Relaxed structures: In0.25Al0.125Ga0.625N/AlN on Al0.1875Ga0.8125N(0001)

Each layer is strained to the substrate's lattice, and an alloy is one quasirandom cell.

Bulk In0.25Al0.125Ga0.625N, strained in its (0001) plane (2 Al, 10 Ga, 4 In and 16 N atoms), relaxed in r2SCAN+rVV10:
32
Lattice="6.334 0 0 -3.167 5.4854 0 0 0 10.7746" pbc="T T T"
N 1.563 0.828 0.547
N 4.768 0.804 0.481
N 0.009 3.738 0.604
N 3.155 3.757 0.625
Ga -1.57 4.583 1.298
Ga 1.568 4.59 1.311
In -0.02 1.818 1.428
In 3.183 1.805 1.362
N -1.453 4.607 3.3
N 1.462 4.621 3.281
N 3.185 1.72 3.463
N -0.011 1.861 3.554
Al 0.019 3.686 4.038
Ga 1.595 0.902 4.095
Ga 4.744 0.882 4.146
In 3.159 3.692 4.093
N 0.138 3.65 5.939
N 1.591 1.006 6.027
N 4.752 0.863 6.124
N 3.05 3.629 6.194
Ga 0.013 1.855 6.705
Ga 3.16 1.82 6.783
In -1.541 4.563 6.816
Al 1.568 4.557 6.763
N -0.002 1.847 8.689
N 3.154 1.83 8.748
N 1.56 4.555 8.662
N -1.588 4.559 8.903
Ga 4.753 0.895 9.342
Ga 1.564 0.923 9.416
Ga 0.016 3.655 9.445
Ga 3.131 3.665 9.436

A superlattice of the two layers (27 Al, 14 Ga, 7 In and 48 N atoms), relaxed in r2SCAN:
96
Lattice="6.334 0 0 -3.167 5.4854 0 0 0 30.8859" pbc="T T T"
N 1.573 0.802 0.578
N 4.77 0.803 0.562
N 0.003 3.742 0.629
N 3.174 3.759 0.668
Ga 1.57 4.58 1.336
In -0.001 1.82 1.439
In 3.176 1.804 1.387
Ga -1.56 4.575 1.352
N 1.459 4.611 3.315
N -1.45 4.602 3.354
N 3.182 1.715 3.496
N -0.009 1.858 3.579
Ga 1.592 0.9 4.11
Ga 4.746 0.877 4.146
Al 0.022 3.678 4.058
In 3.156 3.686 4.101
N 1.588 1.008 6.049
N 0.14 3.646 5.963
N 4.751 0.861 6.137
N 3.046 3.627 6.212
Ga 0.009 1.853 6.703
Ga 3.161 1.819 6.775
In -1.544 4.561 6.802
Al 1.567 4.558 6.762
N -0.008 1.849 8.694
N 1.557 4.56 8.666
N 3.153 1.832 8.752
N -1.592 4.562 8.899
Ga 4.75 0.899 9.33
Ga 1.56 0.927 9.39
Ga 0.011 3.658 9.42
Ga 3.127 3.668 9.41
N 1.555 0.834 11.302
N 4.764 0.809 11.255
N 0.004 3.744 11.361
N 3.147 3.765 11.386
Ga -1.575 4.589 12.026
In 3.171 1.813 12.097
Ga 1.56 4.591 12.057
In -0.02 1.829 12.171
N -1.454 4.614 14.026
N 1.449 4.618 14.042
N 3.168 1.728 14.21
N -0.004 1.873 14.31
Ga 1.591 0.888 14.834
Ga 4.74 0.892 14.847
Al -0.004 3.698 14.781
In 3.167 3.706 14.805
N -0.001 3.682 16.713
N 1.585 0.903 16.8
N 4.748 0.903 16.807
N 3.166 3.664 16.933
Al 0 1.842 17.329
Al 3.166 1.817 17.385
Al -1.568 4.575 17.393
Al 1.566 4.574 17.394
N 0.001 1.838 19.229
N 3.167 1.82 19.264
N -1.569 4.574 19.27
N 1.571 4.574 19.271
Al 1.582 0.918 19.827
Al 4.754 0.918 19.826
Al 0.001 3.655 19.842
Al 3.168 3.657 19.815
N 1.581 0.916 21.708
N 4.756 0.916 21.707
N 0.002 3.653 21.718
N 3.169 3.657 21.703
Al 0.002 1.827 22.286
Al 3.169 1.829 22.274
Al -1.584 4.572 22.277
Al 1.588 4.572 22.277
N 0.002 1.825 24.165
N 3.17 1.826 24.156
N -1.582 4.572 24.158
N 1.587 4.572 24.158
Al 1.588 0.914 24.733
Al 4.751 0.914 24.734
Al 0.002 3.656 24.724
Al 3.17 3.654 24.724
N 1.589 0.913 26.616
N 4.752 0.913 26.618
N 0.003 3.654 26.602
N 3.171 3.652 26.601
Al 0.004 1.831 27.18
Al 3.169 1.833 27.191
Al -1.581 4.563 27.171
Al 1.588 4.562 27.17
N -1.581 4.557 29.046
N 1.589 4.556 29.045
N 0.005 1.833 29.063
N 3.169 1.836 29.079
Al 1.582 0.895 29.613
Al 4.76 0.895 29.603
Al 0.003 3.665 29.63
Al 3.172 3.673 29.651

A superlattice of the two layers (28 Al, 14 Ga, 6 In and 48 N atoms), relaxed in r2SCAN:
96
Lattice="6.334 0 0 -3.167 5.4854 0 0 0 30.8859" pbc="T T T"
N 3.185 1.714 0.65
N -0.006 1.862 0.727
N -1.453 4.597 0.699
N 1.466 4.608 0.663
Ga 1.596 0.923 1.345
Al 0.024 3.659 1.345
Ga 4.749 0.9 1.387
In 3.158 3.648 1.4
N 0.14 3.629 3.25
N 1.594 1.023 3.298
N 4.752 0.87 3.397
N 3.053 3.624 3.506
Ga 0.012 1.846 3.989
Al 1.567 4.558 4.032
Ga 3.163 1.818 4.066
In -1.537 4.576 4.07
N 1.56 4.559 5.947
N -0.001 1.843 5.986
N 3.154 1.828 6.045
N -1.587 4.562 6.177
Ga 4.753 0.895 6.618
Ga 1.564 0.921 6.692
Ga 0.014 3.657 6.71
Ga 3.133 3.669 6.697
N 4.767 0.806 8.544
N 1.562 0.828 8.61
N 0.008 3.742 8.662
N 3.156 3.762 8.683
Ga -1.57 4.584 9.343
In 3.182 1.811 9.402
Ga 1.569 4.591 9.354
In -0.02 1.824 9.47
N 1.461 4.622 11.342
N -1.452 4.608 11.367
N 3.186 1.724 11.52
N -0.011 1.866 11.611
Ga 1.594 0.906 12.132
Al 0.021 3.688 12.086
In 3.158 3.694 12.137
Ga 4.746 0.884 12.184
N 0.144 3.652 14.003
N 1.59 1.015 14.076
N 4.755 0.865 14.177
N 3.049 3.633 14.26
Ga 0.012 1.855 14.749
Ga 3.164 1.818 14.817
In -1.538 4.574 14.844
Al 1.569 4.566 14.817
N 1.559 4.572 16.737
N -0.003 1.841 16.756
N 3.156 1.822 16.793
N -1.585 4.575 16.961
Al 4.747 0.913 17.343
Al 1.573 0.934 17.396
Al 0.009 3.652 17.4
Al 3.138 3.653 17.373
N 4.75 0.913 19.244
N 1.575 0.93 19.278
N 0.009 3.65 19.28
N 3.146 3.653 19.263
Al 3.165 1.83 19.839
Al -1.591 4.571 19.817
Al 1.581 4.574 19.848
Al -0.007 1.828 19.852
N -0.006 1.826 21.735
N 3.169 1.827 21.725
N -1.587 4.57 21.713
N 1.582 4.575 21.731
Al 1.583 0.911 22.296
Al 4.747 0.914 22.309
Al -0.005 3.659 22.297
Al 3.168 3.657 22.297
N 1.586 0.912 24.184
N 4.749 0.912 24.194
N 0 3.657 24.186
N 3.168 3.655 24.185
Al 0.003 1.827 24.756
Al 3.166 1.829 24.766
Al -1.584 4.57 24.762
Al 1.586 4.567 24.763
N 0.005 1.826 26.64
N 3.168 1.828 26.656
N -1.582 4.569 26.651
N 1.589 4.567 26.652
Al 1.581 0.912 27.224
Al 4.759 0.914 27.216
Al 0.002 3.65 27.219
Al 3.172 3.657 27.24
N 1.579 0.913 29.113
N 4.765 0.914 29.098
N 0.004 3.646 29.102
N 3.174 3.657 29.14
Al 0 1.827 29.701
Al 3.178 1.807 29.67
Al -1.559 4.575 29.697
Al 1.571 4.58 29.677
